Relaxed surfaces of AlHf3B8 (P6/mmm)

Miller indices refer to the conventional cell with roughly a = 6.2 Å, c = 3.4 Å. A slab's termination, or an adsorbate's site, needn't be the most stable one. Unless it was free, the lattice is the bulk crystal's, which may come from another functional.

A (20-21) slab (5 Al, 40 B and 15 Hf atoms), relaxed in r2SCAN:
60
Lattice="6.1965 0 0 3.0982 8.7391 0 0 0 24.1923" pbc="T T F"
B 1.521 0.95 7.644
B 4.675 0.95 7.644
B 3.098 5.267 7.581
B 6.196 5.316 7.695
Hf 3.098 2.752 7.849
Al 6.196 2.634 7.887
Hf 4.652 7.105 7.856
Hf 7.741 7.105 7.856
B 3.098 0.339 8.1
B 6.196 0.297 8.191
B 4.657 4.679 8.158
B 7.736 4.679 8.158
B 1.543 3.551 9.612
B 4.653 3.551 9.612
B 3.098 7.902 9.612
B 6.196 7.921 9.603
Hf 1.555 1.077 10.032
Hf 4.641 1.077 10.032
Al 6.196 5.445 9.997
Hf 3.098 5.452 10.003
B 3.098 2.981 10.31
B 6.196 2.997 10.319
B 4.661 7.347 10.301
B 7.732 7.347 10.301
B 4.665 6.253 11.719
B 7.728 6.253 11.719
B 3.098 1.899 11.781
B 6.196 1.891 11.763
Hf 1.549 3.796 12.096
Hf 4.647 3.796 12.096
Hf 3.098 8.166 12.096
Al 6.196 8.166 12.096
B 3.098 5.702 12.429
B 6.196 5.693 12.412
B 1.567 1.339 12.474
B 4.63 1.339 12.474
B 1.563 0.245 13.891
B 4.634 0.245 13.891
B 3.098 4.595 13.873
B 6.196 4.612 13.882
Al 3.098 2.148 14.195
Hf 6.196 2.14 14.19
Hf 4.654 6.516 14.16
Hf 7.739 6.516 14.16
B 1.555 4.042 14.58
B 4.642 4.042 14.58
B 3.098 8.43 14.58
B 6.196 8.411 14.589
B 1.558 2.913 16.034
B 4.638 2.913 16.034
B 3.098 7.296 16.001
B 6.196 7.254 16.092
Hf 1.554 0.487 16.337
Hf 4.643 0.487 16.337
Hf 6.196 4.84 16.343
Al 3.098 4.958 16.305
B 3.098 2.276 16.498
B 4.619 6.643 16.548
B 7.774 6.643 16.548
B 6.196 2.325 16.611

A (11-21) slab (5 Al, 40 B and 15 Hf atoms), relaxed in r2SCAN with the first 24 atoms held:
60
Lattice="7.0915 0 0 -1.03 7.0163 0 0 0 25.3841" pbc="T T F"
B 5.223 0.573 10.97
B 3.854 1.756 10.97
Hf 6.062 2.912 10.97
B 1.177 4.069 10.97
B -0.191 5.251 10.97
Hf 2.001 6.42 10.97
Hf 0.324 0.375 12.122
B 2.516 1.559 12.11
B 1.177 2.715 12.11
Al 3.354 3.883 12.122
B 5.532 5.05 12.135
B 4.193 6.206 12.135
B 2.516 0.176 13.275
Hf 4.708 1.345 13.275
B -0.191 2.515 13.275
B 5.532 3.697 13.275
Hf 0.647 4.853 13.275
B 2.854 6.01 13.275
B 6.9 1.131 14.44
Hf 2.001 2.316 14.427
B 4.193 3.5 14.414
B 2.854 4.657 14.414
Al 5.031 5.824 14.427
B 0.117 6.991 14.44
Hf 3.074 3.558 7.573
B 5.245 4.804 7.634
B 3.991 5.887 7.634
B 2.207 1.303 7.75
B 0.969 2.373 7.75
Al 6.002 6.948 7.755
Hf 4.394 0.972 8.635
B 6.593 2.138 8.622
B 5.241 3.301 8.575
Hf 0.324 4.489 8.635
B 2.505 5.665 8.575
B 1.158 6.834 8.622
B 3.881 3.134 9.837
B 2.537 4.295 9.837
B 6.6 0.794 9.852
Al 1.684 1.949 9.885
Hf 4.693 5.432 9.904
B -0.173 6.646 9.852
Hf 6.377 3.279 15.513
Hf 2.318 6.786 15.513
B 5.557 0.925 15.586
B 4.199 2.105 15.583
B 1.473 4.461 15.583
B 0.108 5.633 15.586
B 2.847 1.925 16.793
B 1.491 3.096 16.793
Hf 3.683 4.263 16.771
B 5.862 5.421 16.83
B 4.512 6.587 16.83
Al 0.676 0.782 17.254
B 2.805 0.463 17.761
Hf 5 1.662 17.836
B 0.05 2.843 17.761
B 5.858 3.937 17.785
Hf 0.919 5.189 17.836
B 3.045 6.368 17.785

A (10-11) slab (4 Al, 32 B and 12 Hf atoms), relaxed in r2SCAN with the first 20 atoms held:
48
Lattice="6.1965 0 0 3.0982 6.3789 0 0 0 26.1214" pbc="T T F"
B 4.664 5.405 10.89
B 7.729 5.405 10.89
Hf 1.549 1.472 11.368
Hf 4.647 1.472 11.368
B 4.664 3.917 11.847
B 7.729 3.917 11.847
B 3.098 3.156 12.335
B 6.196 3.173 12.325
Hf 3.098 5.594 12.819
Al 6.196 5.594 12.819
B 3.098 1.635 13.313
B 6.196 1.652 13.302
B 1.566 0.891 13.791
B 4.63 0.891 13.791
Hf 4.647 3.336 14.27
Hf 7.746 3.336 14.27
B 4.664 5.782 14.748
B 7.729 5.782 14.748
B 3.098 5.021 15.237
B 6.196 5.038 15.226
B 6.196 4.285 7.821
B 3.098 4.366 7.751
B 4.657 3.595 8.077
B 7.736 3.595 8.077
Hf 4.65 5.961 8.458
Hf 7.743 5.961 8.458
B 1.554 2.044 8.917
B 4.642 2.044 8.917
B 3.098 1.29 9.393
B 6.196 1.297 9.376
Al 6.196 3.602 9.899
Hf 3.098 3.707 9.982
B 3.098 6.166 10.39
B 6.196 6.173 10.43
Al 3.098 1.101 15.656
Hf 6.196 1.087 15.697
B 3.098 3.52 16.191
B 6.196 3.536 16.222
B 1.546 2.761 16.667
B 4.65 2.761 16.667
Hf 4.66 5.228 17.193
Hf 7.733 5.228 17.193
B 1.538 1.233 17.71
B 4.659 1.233 17.71
B 3.098 0.524 17.907
B 6.196 0.525 18.041
Al 3.098 2.873 18.42
Hf 6.196 2.865 18.533

A (30-31) slab (7 Al, 56 B and 21 Hf atoms), relaxed in r2SCAN with the first 30 atoms held:
84
Lattice="6.1965 0 0 3.0982 11.655 0 0 0 26.1327" pbc="T T F"
B 3.098 2.936 11.496
B 6.196 2.945 11.478
Hf 1.549 4.887 11.478
Hf 4.647 4.887 11.478
B 3.098 6.83 11.478
B 6.196 6.839 11.461
Al 3.098 0.591 12.272
Hf 6.196 0.591 12.272
B 1.566 2.529 12.281
B 4.63 2.529 12.281
B 4.664 10.308 12.264
B 7.729 10.308 12.264
B 6.196 9.9 13.049
B 3.098 5.997 13.084
B 6.196 6.006 13.066
Hf 4.647 7.949 13.066
Hf 7.746 7.949 13.066
B 3.098 9.891 13.066
B 1.566 1.714 13.852
B 4.63 1.714 13.852
Al 3.098 3.652 13.86
Hf 6.196 3.652 13.86
B 1.566 5.59 13.869
B 4.63 5.59 13.869
B 3.098 1.307 14.637
B 6.196 1.298 14.654
B 3.098 9.059 14.672
B 6.196 9.068 14.654
Hf 4.647 11.01 14.654
Hf 7.746 11.01 14.654
Hf 3.098 3.012 7.521
B 1.538 1.231 7.627
B 4.659 1.231 7.627
Al 6.197 2.892 7.646
B 3.098 0.745 8.196
B 6.197 0.705 8.284
Hf 4.65 10.425 8.305
Hf 7.744 10.425 8.305
B 3.098 8.56 8.357
B 6.197 8.636 8.466
B 4.658 8.091 9.034
B 7.735 8.091 9.034
B 1.543 4.243 9.055
B 4.653 4.243 9.055
Hf 3.098 6.189 9.1
Al 6.197 6.153 9.21
B 3.098 3.784 9.837
Hf 1.559 1.843 9.945
Hf 4.638 1.844 9.945
B 6.197 3.776 9.853
B 3.098 11.54 9.889
B 6.196 11.546 9.886
B 4.651 7.259 10.68
B 7.742 7.259 10.68
Hf 3.098 9.188 10.709
Al 6.196 9.208 10.707
B 4.658 11.118 10.669
B 7.735 11.119 10.669
Al 3.098 6.707 15.407
Hf 6.196 6.717 15.422
B 1.562 4.774 15.475
B 4.635 4.774 15.475
B 4.648 8.665 15.452
B 7.745 8.665 15.452
B 3.098 0.412 16.325
B 6.196 0.436 16.263
Hf 1.544 2.356 16.289
Hf 4.652 2.355 16.289
B 3.098 4.358 16.265
B 6.196 4.367 16.274
Al 3.098 9.862 17.019
B 4.617 11.583 16.95
B 7.776 11.583 16.95
B 4.646 7.879 17.089
B 7.747 7.879 17.088
Hf 6.196 9.782 17.054
B 3.098 7.373 17.643
Hf 1.56 5.609 17.814
Hf 4.637 5.608 17.814
B 6.196 7.413 17.758
B 3.098 3.56 17.971
B 6.196 3.562 17.959
B 1.551 3.331 18.423
B 4.645 3.331 18.423

A (10-10) slab (4 Al, 32 B and 12 Hf atoms), relaxed in r2SCAN:
48
Lattice="6.1965 0 0 0 6.8974 0 0 0 25.7326" pbc="T T F"
Hf 3.098 0 7.527
Al 0 0 7.702
B 1.542 1.56 8.433
B 4.654 1.56 8.433
B 1.542 5.337 8.433
B 4.654 5.337 8.433
B 0 1.697 9.24
B 3.098 1.703 9.189
B 0 5.2 9.24
B 3.098 5.195 9.189
Hf 1.533 3.449 10.076
Hf 4.663 3.449 10.076
Hf 1.563 0 10.278
Hf 4.633 0 10.278
B 0 1.735 11.076
B 3.098 1.739 11.08
B 0 5.162 11.076
B 3.098 5.158 11.08
B 1.565 1.749 11.963
B 4.632 1.749 11.963
B 1.565 5.149 11.963
B 4.632 5.149 11.963
Hf 0 3.449 12.839
Al 3.098 3.449 12.755
Hf 0 0 12.894
Al 3.098 0 12.977
B 1.565 1.7 13.769
B 4.632 1.7 13.769
B 1.565 5.197 13.769
B 4.632 5.197 13.769
B 0 1.713 14.656
B 3.098 1.71 14.653
B 0 5.184 14.656
B 3.098 5.188 14.653
Hf 1.563 3.449 15.455
Hf 4.633 3.449 15.455
Hf 1.533 0 15.657
Hf 4.663 0 15.657
B 3.098 1.746 16.544
B 0 1.751 16.493
B 0 5.146 16.493
B 3.098 5.152 16.544
B 1.542 1.888 17.3
B 4.654 1.888 17.3
B 1.542 5.009 17.3
B 4.654 5.009 17.3
Al 0 3.449 18.03
Hf 3.098 3.449 18.206

A (11-20) slab (4 Al, 32 B and 12 Hf atoms), relaxed in r2SCAN with the first 24 atoms held:
48
Lattice="3.4487 0 0 0 10.7326 0 0 0 25.8609" pbc="T T F"
Al 0 0 10.598
B 1.724 1.769 10.598
B 1.724 3.578 10.598
Hf 0 5.366 10.598
B 1.724 7.155 10.598
B 1.724 8.964 10.598
B 1.724 0.885 12.13
Hf 0 2.683 12.147
Hf 0 8.049 12.147
B 1.724 9.848 12.13
B 1.724 4.482 12.164
B 1.724 6.251 12.164
Hf 0 0 13.696
B 1.724 1.789 13.696
B 1.724 3.597 13.696
Al 0 5.366 13.696
B 1.724 7.135 13.696
B 1.724 8.944 13.696
Hf 0 2.683 15.246
B 1.724 4.482 15.229
B 1.724 6.251 15.229
Hf 0 8.049 15.246
B 1.724 0.885 15.263
B 1.724 9.848 15.263
Hf 0 0 7.429
B 1.724 1.856 7.484
Al 0 5.366 7.549
B 1.724 8.876 7.484
B 1.724 3.532 7.574
B 1.724 7.201 7.574
B 1.724 0.887 9.014
Hf 0 2.69 8.993
B 1.724 4.48 9.036
B 1.724 6.253 9.036
Hf 0 8.043 8.993
B 1.724 9.846 9.014
B 1.724 1.802 16.812
B 1.724 3.566 16.818
Hf 0 5.366 16.827
B 1.724 7.167 16.818
B 1.724 8.93 16.812
Al 0 0 16.927
B 1.724 0.816 18.256
B 1.724 4.496 18.321
B 1.724 6.237 18.321
B 1.724 9.917 18.256
Hf 0 2.708 18.411
Hf 0 8.025 18.411

A (21-31) slab (6 Al, 48 B and 18 Hf atoms), relaxed in r2SCAN with the first 26 atoms held:
72
Lattice="7.0915 0 0 0.6471 9.2494 0 0 0 25.4899" pbc="T T F"
Hf 6.062 3.682 10.997
Hf 6.385 8.306 10.997
B 3.854 2.562 11.285
B 4.193 7.162 11.304
B 5.223 1.417 11.579
B 5.532 6.042 11.592
Hf 3.031 0.284 11.871
Al 3.354 4.909 11.871
B 1.177 3.775 12.149
B 1.486 8.401 12.162
B 2.516 2.655 12.438
B 2.854 7.256 12.457
Hf 0.324 1.511 12.745
Hf 0.647 6.136 12.745
B 5.532 5.016 13.033
B 5.223 0.367 13.052
B 6.9 3.871 13.328
B 7.209 8.497 13.341
Hf 4.708 2.739 13.619
Al 5.031 7.363 13.619
B 2.516 1.606 13.911
B 2.854 6.23 13.898
B 3.884 0.461 14.205
B 4.193 5.11 14.186
Hf 2.001 3.966 14.493
Hf 2.324 8.59 14.493
Hf 3.292 8.129 7.6
B 1.229 7.001 7.917
B 0.877 2.152 8.11
B 2.075 1.149 8.225
B 2.524 5.941 8.158
Hf 0.365 4.683 8.375
Al 0.647 9.134 8.446
B 5.262 3.569 8.717
B 5.514 8.141 8.651
B 6.517 2.432 8.877
B 6.865 6.983 8.885
Hf 4.406 1.26 9.218
Hf 4.704 5.875 9.207
B 2.538 4.751 9.467
B 2.204 0.092 9.613
B 3.876 3.615 9.771
B 4.198 8.23 9.846
Al 1.783 2.524 10.111
Hf 2.004 7.091 10.206
B 6.583 1.329 10.409
B 6.894 5.933 10.404
B 0.832 0.196 10.729
B 1.174 4.803 10.678
B 6.886 2.812 14.778
B 7.228 7.47 14.794
B 1.144 1.669 15.058
B 1.496 6.334 15.082
Al 6.068 0.551 15.291
Hf 6.353 5.16 15.387
B 4.508 8.645 15.623
B 4.165 4.03 15.72
B 5.862 7.543 15.913
B 5.522 2.879 15.958
Hf 3.334 1.788 16.273
Hf 3.688 6.386 16.284
B 1.181 0.644 16.58
B 1.502 5.278 16.621
B 2.731 4.07 16.736
B 3.185 8.764 16.824
Al 0.663 2.993 16.965
Hf 0.97 7.661 17.085
B 5.544 1.691 17.194
B 5.913 6.533 17.402
B 6.788 0.661 17.476
B 7.166 5.509 17.518
Hf 5.362 8.818 17.875

A (11-22) slab (7 Al, 56 B and 21 Hf atoms), relaxed in r2SCAN:
84
Lattice="7.0915 0 0 0 10.7326 0 0 0 25.547" pbc="T T F"
Hf 1.438 8.118 7.63
B 4.881 4.552 7.79
B 4.865 6.185 7.791
B 3.552 7.214 8.215
B 3.54 3.567 8.309
Hf 7.051 5.374 8.327
B 3.536 1.853 8.421
B 3.523 8.905 8.372
Al 0.099 10.684 8.457
B 2.168 6.249 8.9
B 2.216 0.92 9.025
Hf 5.689 2.681 8.952
B 2.17 4.442 8.957
Hf 5.729 8.058 8.962
B 2.228 9.855 9.007
Hf 4.368 0.012 9.67
B 0.853 1.772 9.723
B 0.824 3.554 9.701
B 0.828 7.168 9.746
Al 4.234 5.337 9.755
B 0.854 8.955 9.821
B 6.598 0.883 10.53
B 6.578 4.465 10.531
B 6.572 6.261 10.523
Hf 3.017 8.036 10.544
B 6.58 9.84 10.534
Hf 3.006 2.697 10.562
Al 1.703 0.004 11.233
B 5.225 1.784 11.247
B 5.222 3.57 11.242
B 5.223 7.149 11.245
Hf 1.673 5.357 11.255
B 5.218 8.944 11.254
B 3.861 0.881 11.988
Hf 0.321 2.682 12.011
B 3.882 4.47 12.014
B 3.879 6.251 12.007
Hf 0.322 8.04 12.037
B 3.865 9.848 12.009
B 2.516 1.756 12.774
B 2.516 3.573 12.774
Al 6.062 5.376 12.774
B 2.516 7.153 12.774
B 2.516 8.965 12.774
Hf 6.062 10.717 12.774
Hf 4.711 2.682 13.536
B 1.149 4.47 13.533
B 1.152 6.251 13.54
Hf 4.709 8.04 13.51
B 1.167 9.848 13.538
B 1.17 0.881 13.559
Al 3.328 0.004 14.314
B 6.898 1.784 14.3
B 6.901 3.57 14.305
Hf 3.358 5.357 14.292
B 6.9 7.149 14.302
B 6.905 8.944 14.293
B 5.526 0.883 15.017
Hf 2.025 2.697 14.985
B 5.545 4.465 15.016
B 5.551 6.261 15.024
Hf 2.014 8.036 15.003
B 5.543 9.84 15.013
B 4.177 8.955 15.726
B 4.179 1.772 15.824
B 4.207 3.554 15.846
Al 0.798 5.337 15.792
B 4.204 7.168 15.801
Hf 0.663 0.012 15.877
B 2.815 0.92 16.522
B 2.803 9.855 16.54
Hf 6.434 2.681 16.595
B 2.861 4.442 16.59
B 2.863 6.249 16.647
Hf 6.394 8.058 16.585
B 1.496 1.853 17.126
Al 4.932 10.684 17.091
B 1.491 3.567 17.238
Hf 5.072 5.374 17.22
B 1.509 8.905 17.175
B 1.48 7.214 17.332
B 0.15 4.552 17.757
B 0.167 6.185 17.756
Hf 3.593 8.118 17.917

A (10-11) slab (8 Al, 64 B and 24 Hf atoms), relaxed in r2SCAN:
96
Lattice="6.1965 0 0 0 12.7579 0 0 0 26.605" pbc="T T F"
Hf 3.098 0.146 7.588
Al 0 0.107 7.716
B 3.098 2.466 8.101
B 0 2.457 8.206
B 0 8.812 8.209
B 3.098 8.755 8.275
B 1.549 1.739 8.483
B 4.648 1.739 8.483
B 1.554 8.074 8.521
B 4.642 8.074 8.521
Hf 1.553 10.462 8.881
Hf 4.644 10.462 8.881
Hf 1.539 4.109 8.953
Hf 4.657 4.109 8.953
B 1.546 6.556 9.399
B 4.65 6.556 9.399
B 1.553 0.192 9.459
B 4.643 0.192 9.459
B 3.098 5.798 9.846
B 0 5.809 9.873
B 0 12.187 9.929
B 3.098 12.171 9.891
Hf 3.098 1.862 10.444
Al 3.098 8.098 10.389
Al 0 1.872 10.453
Hf 0 8.219 10.459
B 0 4.298 10.88
B 3.098 4.304 10.868
B 0 10.67 10.87
B 3.098 10.671 10.88
B 1.565 9.92 11.346
B 4.631 9.92 11.346
B 1.542 3.546 11.355
B 4.655 3.546 11.355
Hf 1.54 5.982 11.851
Hf 4.656 5.982 11.851
Hf 1.546 12.365 11.854
Hf 4.651 12.365 11.854
B 1.533 2.058 12.341
B 4.663 2.058 12.341
B 1.567 8.428 12.318
B 4.63 8.428 12.318
B 0 1.307 12.81
B 3.098 1.291 12.825
B 0 7.673 12.815
B 3.098 7.676 12.812
Al 0 3.742 13.329
Hf 3.098 3.726 13.301
Hf 0 10.111 13.304
Al 3.098 10.095 13.276
B 0 6.161 13.793
B 3.098 6.164 13.79
B 0 12.546 13.78
B 3.098 12.53 13.795
B 1.531 5.409 14.287
B 4.665 5.409 14.287
B 1.565 11.779 14.264
B 4.631 11.779 14.264
Hf 1.553 1.472 14.751
Hf 4.644 1.472 14.751
Hf 1.558 7.855 14.754
Hf 4.639 7.855 14.754
B 1.533 3.917 15.259
B 4.664 3.917 15.259
B 1.556 10.291 15.25
B 4.64 10.291 15.25
B 0 3.166 15.725
B 3.098 3.167 15.735
B 0 9.533 15.737
B 3.098 9.539 15.725
Hf 3.098 5.618 16.146
Al 0 5.739 16.216
Hf 0 11.975 16.161
Al 3.098 11.965 16.152
B 0 1.666 16.714
B 3.098 1.65 16.676
B 3.098 8.028 16.732
B 0 8.039 16.759
B 1.545 0.887 17.146
B 4.651 0.887 17.146
B 1.552 7.281 17.206
B 4.644 7.281 17.206
Hf 1.546 3.375 17.723
Hf 4.651 3.375 17.723
Hf 1.559 9.728 17.652
Hf 4.637 9.728 17.652
B 1.544 5.763 18.084
B 4.652 5.763 18.084
B 1.55 12.098 18.122
B 4.647 12.098 18.122
B 0 5.082 18.33
B 3.098 5.025 18.396
B 3.098 11.38 18.399
B 0 11.371 18.504
Al 3.098 0.972 18.889
Hf 0 0.933 19.017

A (0001) slab (3 Al, 24 B and 9 Hf atoms), relaxed in r2SCAN with the first 12 atoms held:
36
Lattice="6.1965 0 0 -3.0982 5.3663 0 0 0 23.6218" pbc="T T F"
B 1.532 0.885 10.949
B 4.664 0.885 10.949
B 0 1.769 10.949
B 3.098 1.789 10.949
B 0 3.578 10.949
B 3.098 3.597 10.949
B -1.566 4.482 10.949
B 1.566 4.482 10.949
Al 0 0 12.673
Hf 3.098 0 12.673
Hf -1.549 2.683 12.673
Hf 1.549 2.683 12.673
B 1.533 0.885 7.539
B 4.663 0.885 7.539
B 0 1.77 7.539
B 3.098 3.596 7.539
B -1.565 4.481 7.539
B 1.565 4.481 7.539
B 3.098 1.789 7.58
B 0 3.578 7.58
Al 0 0 8.972
Hf 3.098 0 9.176
Hf -1.549 2.683 9.176
Hf 1.549 2.683 9.176
B 1.551 0.895 14.393
B 4.646 0.895 14.393
B 0 1.791 14.393
B 3.098 1.789 14.386
B 0 3.578 14.386
B 3.098 3.575 14.393
B -1.547 4.471 14.393
B 1.547 4.471 14.393
Hf 3.098 0 16.077
Hf -1.549 2.683 16.077
Hf 1.549 2.683 16.077
Al 0 0 16.453

A (21-31) slab (6 Al, 48 B and 18 Hf atoms), relaxed in r2SCAN with the first 28 atoms held:
72
Lattice="7.0915 0 0 0.6471 9.2494 0 0 0 25.2114" pbc="T T F"
B 6.9 3.871 10.705
B 7.209 8.497 10.718
Hf 4.708 2.739 10.997
Al 5.031 7.363 10.997
B 2.516 1.606 11.288
B 2.854 6.23 11.275
B 3.884 0.461 11.583
B 4.193 5.11 11.563
Hf 2.001 3.966 11.871
Hf 2.324 8.59 11.871
B 6.9 2.822 12.178
B 7.209 7.47 12.159
B 1.147 1.702 12.466
B 1.486 6.325 12.454
Al 6.062 0.568 12.745
Hf 6.385 5.193 12.745
B 4.193 4.06 13.036
B 4.531 8.684 13.024
B 5.561 2.915 13.331
B 5.87 7.564 13.312
Hf 3.354 1.795 13.619
Hf 3.678 6.42 13.619
B 1.147 0.675 13.907
B 1.486 5.276 13.927
B 2.824 4.156 14.215
B 3.163 8.78 14.202
Al 0.647 3.023 14.493
Hf 0.971 7.647 14.493
Hf 2.082 7.107 7.606
Al 1.619 2.415 7.752
B 6.699 1.374 7.883
B 7.054 6.02 7.867
B 0.857 0.221 8.106
B 1.27 4.902 8.144
Hf 6.164 3.715 8.347
Hf 6.448 8.319 8.385
B 3.871 2.643 8.652
B 4.244 7.199 8.706
B 5.225 1.478 8.828
Al 3.416 4.86 8.939
B 5.591 6.062 8.867
Hf 3.058 0.306 9.21
B 1.18 3.788 9.562
B 1.514 8.409 9.554
B 2.876 7.263 9.845
B 2.531 2.658 9.856
Hf 0.32 1.512 10.184
Hf 0.669 6.161 10.173
B 5.225 0.388 10.401
B 5.542 5.013 10.373
B 5.559 1.89 14.798
B 5.877 6.513 14.802
B 6.907 0.768 15.081
B 7.226 5.383 15.076
Hf 4.999 4.219 15.372
Hf 5.351 8.856 15.358
B 2.786 3.105 15.669
B 3.146 7.73 15.673
B 4.154 2 16.006
B 4.494 6.618 16.007
Hf 1.992 0.839 16.263
Al 2.34 5.532 16.297
B 1.419 3.132 16.67
B 7.301 4.328 16.668
B 1.803 7.727 16.729
B 7.64 8.918 16.727
Hf 6.399 2.102 17.092
Hf 6.742 6.672 17.101
B 4.369 0.912 17.281
B 4.699 5.548 17.297
B 6.183 9.166 17.545
B 5.856 4.521 17.553
